Relaxed surfaces of Cr2SnF8 (P2/c)

Miller indices refer to the conventional cell with roughly a = 5.4 Å, b = 5.0 Å, c = 12.3 Å, beta = 100.5°. A slab's termination, or an adsorbate's site, needn't be the most stable one. Unless it was free, the lattice is the bulk crystal's, which may come from another functional.

A (112) slab (16 Cr, 64 F and 8 Sn atoms), relaxed in r2SCAN with the first 32 atoms held:
88
Lattice="7.1942 0 0 -2.2474 14.9173 0 0 0 25.7579" pbc="T T F"
Sn 0.226 11.26 11.326
Cr 0 0 11.426
Cr 3.597 0 11.426
F 1.805 0.656 11.404
F 4.277 6.753 11.44
Cr -1.124 7.459 11.426
Cr 2.473 7.459 11.426
F 0.67 8.165 11.411
F 3.142 14.261 11.448
Sn 4.72 3.658 11.525
F 4.171 1.675 12.132
F 3.114 9.061 12.175
F -0.584 6.009 12.545
F -1.684 13.426 12.526
F 3.114 4.276 12.805
F 1.908 11.797 12.775
F 6.913 1.019 12.982
F 5.707 8.54 12.953
F 2.211 6.807 13.213
F 1.064 14.307 13.232
F 5.707 3.755 13.583
F 4.65 11.141 13.626
Sn 4.101 9.159 14.233
F 0.957 4.652 14.346
Cr 2.751 5.358 14.332
Cr 6.348 5.358 14.332
F 4.545 6.064 14.318
Cr 1.627 12.816 14.332
Cr 5.224 12.816 14.332
F 3.432 13.473 14.31
Sn 1.401 1.556 14.432
F -0.178 12.16 14.354
F -1.778 13.136 7.069
F -0.131 3.398 7.194
F 1.891 10.771 7.208
F 5.331 8.25 7.465
F 6.227 0.712 7.736
F 2.56 3.909 8.003
Sn 3.859 13.481 8.172
F 0.504 8.947 8.495
Cr -1.33 9.558 8.546
F 4.098 10.309 8.51
F 1.393 1.599 8.573
Cr 6.79 2.297 8.614
Sn 0.876 5.48 8.582
Cr 2.264 9.726 8.583
F 4.926 2.881 8.7
Cr 3.1 2.338 8.806
F -0.662 11.188 9.263
F 3.748 0.692 9.619
F 0.166 3.826 9.657
F 2.765 8.185 9.669
F -1.993 13.909 9.832
F -0.75 6.421 9.908
F 1.929 10.741 10.093
F 5.566 8.924 10.284
F 6.545 1.443 10.364
F 2.807 3.086 10.424
F 1.895 5.874 10.516
F 0.748 13.245 10.74
F -1.368 14.488 15.017
F -0.268 6.942 15.242
F -1.18 9.73 15.334
F 2.277 11.374 15.394
F 3.256 3.892 15.474
F -0.302 2.075 15.665
F 2.378 6.395 15.85
F 1.373 13.825 15.926
F 6.056 4.631 16.089
F 1.461 8.991 16.101
F 5.073 12.124 16.139
F 2.289 1.628 16.495
Cr -1.473 10.479 16.952
F 3.896 9.935 17.058
Cr 2.031 10.519 17.144
F 4.723 2.508 17.248
Cr 6.558 3.09 17.175
Cr 2.958 3.258 17.212
Sn 0.751 7.336 17.176
F 0.234 11.217 17.185
F 1.123 3.869 17.263
Sn 2.715 14.253 17.586
F -0.933 8.907 17.755
F 2.594 12.105 18.022
F 3.49 4.566 18.293
F -0.264 2.046 18.55
F 1.758 9.419 18.564
F 1.158 14.597 18.689

A (11-1) slab (12 Cr, 48 F and 6 Sn atoms, net moment 0.6 μB), relaxed in r2SCAN with the first 24 atoms held:
66
Lattice="7.1942 0 0 2.1824 12.257 0 0 0 24.582" pbc="T T F"
F 5.205 10.577 10.367
Sn 1.401 3.232 10.677
F 3.67 8.083 10.828
F 8.419 6.91 10.929
F 6.989 4.577 11.137
F 3.312 0.856 11.376
Cr 3.029 6.424 11.441
Cr 6.626 6.424 11.441
F 2.745 11.992 11.506
F 6.262 8.271 11.745
F 4.832 5.938 11.953
F 2.387 4.765 12.054
Sn 4.656 9.616 12.204
F 0.852 2.271 12.514
F 5.68 1.037 12.727
F 6.338 11.025 12.84
Cr 0.278 0.591 13.209
Cr 3.875 0.591 13.209
F 2.767 7.238 13.161
F 7.165 6.201 13.258
F 3.594 2.415 13.579
F 2.07 0.145 13.692
F 9.08 11.169 13.905
Sn 5.275 3.823 14.215
Sn 4.991 2.035 7.229
F 3.256 4.094 7.286
F 4.633 6.297 7.285
F 7.11 7.547 7.351
Cr 6.446 5.791 7.791
F 6 3.88 7.864
Cr 2.931 5.773 7.912
F 6.14 11.758 7.947
F 6.54 0.724 7.956
F 1.103 5.291 8.135
F 2.45 7.63 8.201
Sn 8.059 8.825 9.015
F 2.294 10.526 9.047
F 4.134 1.819 9.087
F 1.758 0.485 9.197
F 6.146 6.613 9.621
Cr 3.576 0.026 9.663
Cr 7.138 0.097 9.681
F 3.349 5.566 9.692
F 6.873 1.885 10.189
F 7.551 11.864 10.185
F 7.573 8.656 14.249
F 5.12 7.513 14.479
F 3.693 5.164 14.592
F 7.224 1.427 14.907
F 4.47 0.313 15.022
Cr 6.928 7.041 15.027
Cr 3.335 6.982 15.061
F 2.911 8.844 15.293
F 1.524 6.509 15.427
F 6.285 5.381 15.571
Sn 8.434 10.075 15.717
F 4.791 2.909 16.048
F 2.402 1.643 16.213
F 3.014 11.58 16.388
F 6.844 7.922 16.563
Cr 4.187 1.166 16.676
F 3.831 6.785 16.721
Cr 0.656 1.084 16.77
F 5.991 0.877 17.227
F 5.819 12.044 17.619
F 1.064 1.456 18.428

A (10-1) slab (16 Cr, 64 F and 8 Sn atoms), relaxed in r2SCAN with the first 38 atoms held:
88
Lattice="9.7737 0 0 0 12.4498 0 0 0 24.5672" pbc="T T F"
F 3.365 5.088 10.507
F 8.252 5.088 10.507
F 0.913 11.351 10.54
F 5.8 11.351 10.54
F 1.753 8.804 11.12
F 6.64 8.804 11.12
F 4.208 2.587 11.227
F 9.095 2.587 11.227
Cr 0 4.333 11.404
Cr 4.887 4.333 11.404
Cr 2.443 10.558 11.404
Cr 7.33 10.558 11.404
F 0.679 6.079 11.58
F 5.565 6.079 11.58
F 3.134 12.312 11.687
F 8.021 12.312 11.687
F 1.521 3.578 12.3
F 6.408 3.578 12.3
F 3.974 9.765 12.267
F 8.861 9.765 12.267
Sn 4.72 0.906 12.685
Sn 9.607 0.906 12.685
F 3.974 4.496 13.104
F 8.861 4.496 13.104
F 1.521 10.683 13.07
F 6.408 10.683 13.07
F 3.134 1.948 13.683
F 8.021 1.948 13.683
F 0.679 8.181 13.79
F 5.565 8.181 13.79
Cr 2.443 3.703 13.967
Cr 7.33 3.703 13.967
Cr 0 9.928 13.967
Cr 4.887 9.928 13.967
F 4.208 11.674 14.144
F 9.095 11.674 14.144
F 1.753 5.457 14.251
F 6.64 5.457 14.251
F 3.987 11.412 7.201
F 8.873 11.412 7.201
Sn 3.059 1 7.307
Sn 7.946 1 7.307
F 3.812 5.464 7.848
F 8.699 5.464 7.848
F 1.47 12.306 8.066
F 6.356 12.306 8.066
F 2.774 3.06 8.364
F 7.661 3.06 8.364
F 0.724 9.576 8.605
F 5.611 9.576 8.605
Cr 0.011 11.283 8.847
Cr 4.898 11.283 8.847
Cr 2.48 4.852 8.879
Cr 7.367 4.852 8.879
F 1.777 6.652 9.029
F 6.663 6.652 9.029
F 4.059 0.588 9.085
F 8.945 0.588 9.085
F 0.867 4.188 9.721
F 5.753 4.188 9.721
F 3.39 10.466 9.737
F 8.277 10.466 9.737
Sn 0.238 7.732 10.035
Sn 5.125 7.732 10.035
F 0.92 2.911 14.816
F 5.807 2.911 14.816
F 3.319 9.209 14.852
F 8.206 9.209 14.852
Sn 0.062 6.365 15.192
Sn 4.949 6.365 15.192
F 3.384 3.825 15.599
F 8.27 3.825 15.599
F 0.873 10.078 15.674
F 5.76 10.078 15.674
F 4.224 1.4 16.423
F 9.11 1.4 16.423
F 1.568 7.499 16.376
F 6.454 7.499 16.376
Cr 2.363 9.158 16.443
Cr 7.25 9.158 16.443
Cr 0.082 3 16.515
Cr 4.968 3 16.515
F 0.595 4.888 16.661
F 5.482 4.888 16.661
F 3.727 8.842 17.529
F 8.614 8.842 17.529
F 1.371 2.573 17.633
F 6.258 2.573 17.633

A (010) slab (12 Cr, 48 F and 6 Sn atoms), relaxed in r2SCAN with the first 34 atoms held:
66
Lattice="5.2797 0 0 -2.3059 12.0894 0 0 0 30.2975" pbc="T T F"
F 3.668 0.564 11.792
F 0.459 5.481 11.792
F -0.907 7.782 12.027
F 2.728 10.352 12.027
Sn 0.91 9.067 12.538
Cr 0 0 12.705
Cr -1.153 6.045 12.705
Sn 2.063 3.022 12.872
F 0.246 1.738 13.384
F 3.881 4.307 13.384
F 2.515 6.608 13.618
F -0.694 11.526 13.618
F -0.102 6.564 14.227
F 1.923 11.57 14.227
F 2.784 1.771 14.458
F 1.343 4.274 14.458
Cr 2.64 0 15.149
Cr 1.487 6.045 15.149
F 1.631 7.816 15.839
F 0.19 10.318 15.839
F 1.051 0.519 16.071
F 3.076 5.526 16.071
F 3.668 0.564 16.679
F 0.459 5.481 16.679
F -0.907 7.782 16.914
F 2.728 10.352 16.914
Sn 0.91 9.067 17.425
Cr 0 0 17.592
Cr -1.153 6.045 17.592
Sn 2.063 3.022 17.759
F 0.246 1.738 18.271
F 3.881 4.307 18.271
F 2.515 6.608 18.505
F -0.694 11.526 18.505
F 4.647 0.527 7.189
Sn 2.609 3.786 8.179
F 0.873 2.345 8.298
F 2.388 5.897 8.546
F -0.678 11.835 8.693
Cr -0.01 0.748 8.81
F -0.103 5.986 9.266
F 3.543 1.593 9.423
F 1.986 11.33 9.499
F 1.615 4.025 9.965
Cr 1.418 5.979 10.22
Cr 0.413 12.043 10.235
F 1.488 7.827 10.852
F 0.979 0.613 10.985
F 0.045 10.397 11.028
F 3.076 5.609 11.219
F 1.923 11.653 19.079
F 1.198 4.352 19.269
F -0.174 6.658 19.312
F 2.642 1.783 19.445
Cr 1.566 5.998 20.062
Cr 0.266 12.024 20.077
F 0.46 10.07 20.333
F 3.138 5.285 20.798
F 2.388 7.638 20.874
F -1.255 12.034 21.031
Cr -1.165 6.793 21.487
F 0.474 5.791 21.604
F 1.236 11.941 21.751
F -0.283 8.391 22
Sn 1.453 9.83 22.12
F 3.493 6.571 23.109

A (21-1) slab (20 Cr, 80 F and 10 Sn atoms), relaxed in r2SCAN with the first 42 atoms held:
110
Lattice="11.1085 0 0 -5.3956 12.093 0 0 0 26.8869" pbc="T T F"
F 1.248 4.397 11.268
F 4.142 10.412 11.364
Sn 7.643 3.124 11.779
F -1.499 5.629 11.806
F -2.406 10.456 11.784
F 1.376 11.631 11.824
F 5.905 4.378 11.869
F 3.531 5.591 12.117
F -4.724 11.682 12.091
Cr 2.509 0.113 12.28
Cr 5.366 6.159 12.28
F 7.201 6.727 12.443
F 4.348 0.637 12.469
F 9.355 0.688 12.737
F 4.827 7.941 12.691
F 2.029 1.863 12.776
F 1.122 6.69 12.754
Sn 3.089 9.195 12.781
F 6.589 1.907 13.196
F -1.625 7.922 13.292
Cr 5.914 0.141 13.441
Cr -2.338 6.188 13.441
F 8.057 4.453 13.59
F -0.157 10.468 13.686
Sn 3.343 3.18 14.101
F 5.31 5.685 14.128
F 4.403 10.512 14.106
F -2.923 11.687 14.145
F 1.605 4.434 14.191
F -0.769 5.648 14.439
F 2.085 11.738 14.413
Cr 9.318 0.169 14.602
Cr 1.066 6.216 14.602
F 0.048 0.693 14.791
F 2.901 6.784 14.765
F 0.527 7.997 15.013
F 5.056 0.744 15.058
F 8.838 1.92 15.098
F 7.931 6.747 15.076
Sn -1.211 9.251 15.103
F 2.29 1.963 15.518
F 5.184 7.979 15.614
F 5.56 11.779 5.922
F 6.467 5.262 7.26
Cr 0.015 0.048 7.618
F 1.856 0.297 7.722
F -0.566 1.677 8.017
F 4.204 1.371 8.232
F -1.486 6.552 8.164
F 1.645 11.909 8.209
F 6.768 7.849 8.573
Cr 6.361 6.11 8.775
Cr -2.001 12.032 8.865
F -2.791 10.281 9.079
Sn 0.951 3.239 9.521
F -0.836 4.323 9.511
F 2.716 5.526 9.505
F 5.62 11.575 9.482
F 7.797 5.472 9.762
F -0.433 11.486 9.776
Cr 6.753 0.081 9.926
Cr -1.411 6.135 9.887
F 0.392 6.699 10.126
F 8.621 0.534 10.159
F 2.553 0.623 10.394
F 6.263 1.776 10.426
F 5.446 6.581 10.426
F -2.053 7.882 10.403
Sn -3.708 9.113 10.612
F -0.19 1.845 10.817
Cr 1.982 6.161 11.047
F 2.719 7.912 10.96
Cr 10.211 0.103 11.124
Cr 4.442 6.24 15.732
Cr 1.6 0.228 15.829
F 3.73 4.522 15.956
F -4.373 10.508 16.137
F 0.119 10.56 16.331
F 3.957 11.687 16.401
F 1.012 5.806 16.499
Sn -0.908 2.951 16.599
F 8.376 4.356 16.551
F 5.977 5.536 16.72
F -2.176 11.892 16.789
Cr 5.098 0.201 16.941
Cr 7.851 6.153 16.941
F 6.937 0.643 17.127
F -1.454 6.728 17.214
F 0.699 0.915 17.262
F 3.536 6.875 17.323
F 7.294 7.933 17.367
Sn 5.567 9.267 17.41
F 4.77 2.045 17.48
F 9.107 1.823 18.031
F 2.338 10.274 18.008
Cr 0.183 6.277 18.101
Cr 3.117 12.055 18.097
Sn 6.014 3.684 18.36
F -0.48 4.577 18.386
F 0.415 8.108 18.393
F 7.559 5.536 18.668
F -0.27 11.519 18.681
F 4.593 11.369 18.9
F 4.3 4.795 18.965
F 1.734 5.865 19.125
Cr 3.549 6.605 19.167
F 5.228 7.228 19.352
Sn 1.091 10.082 19.663
F 2.157 12.089 19.733
F 2.835 8.149 19.824

A (012) slab (12 Cr, 48 F and 6 Sn atoms), relaxed in r2SCAN with the first 29 atoms held:
66
Lattice="5.2797 0 0 -2.3059 15.546 0 0 0 27.8658" pbc="T T F"
F 0.459 4.836 11.496
F -1.255 13.834 11.704
F 3.881 2.923 11.996
F 1.362 13.486 12.205
F 1.631 7.18 12.311
Cr 4.127 4.701 12.56
Cr 2.974 12.474 12.56
F 1.343 2.221 12.81
F -0.694 11.461 12.916
F -0.907 6.479 13.125
F 1.923 11.114 13.417
F 2.515 4.565 13.625
F 0.19 9.126 13.884
F -0.102 4.148 14.07
F 3.219 13.398 14.181
Sn 0.91 7.156 14.331
Cr 1.487 3.165 14.461
Cr 0.334 10.938 14.461
Sn -0.243 14.719 14.59
F 2.728 8.477 14.741
F 3.076 2.181 14.851
F 0.478 12.749 15.037
F 0.459 1.764 15.296
F -1.255 10.762 15.504
F 1.575 15.396 15.796
F 1.362 10.414 16.005
F 1.631 4.108 16.111
Cr 4.127 1.628 16.361
Cr 2.974 9.401 16.361
F 0.658 0.7 7.289
Cr -2.216 15.354 8.695
F 1.378 5.478 9.005
F -0.696 14.389 9.042
F 1.899 14.109 9.547
F 0.004 1.046 9.983
F 2.427 7.964 10.035
F 0.203 12.141 10.171
F 0.025 7.519 10.356
Cr 1.476 6.295 10.578
Cr 0.332 13.879 10.64
Sn 2.141 2.331 10.82
Sn 1.109 9.431 10.81
F 2.686 0.28 11.068
F 3.061 5.228 11.067
F 2.744 11.346 11.064
F -1.254 14.695 16.416
F -0.658 8.544 16.701
F 4.363 3.37 17.064
F -0.019 5.983 17.111
F 1.92 8.069 17.173
F 2.511 1.342 17.4
F -0.122 0.961 17.943
F 3.275 10.458 17.977
F 0.677 14.232 17.984
Sn 0.827 4.359 18.126
Cr -0.822 15.39 18.106
Cr 0.249 7.592 18.171
Sn 0.008 11.278 18.349
F -1.947 14.04 18.885
F 4.007 7.312 19.042
F 0.489 9.382 19.022
F 1.215 6.369 19.206
Cr 1.618 14.582 19.679
F 2.296 0.127 19.824
F 1.085 12.873 20.081
F 2.436 15.385 21.007
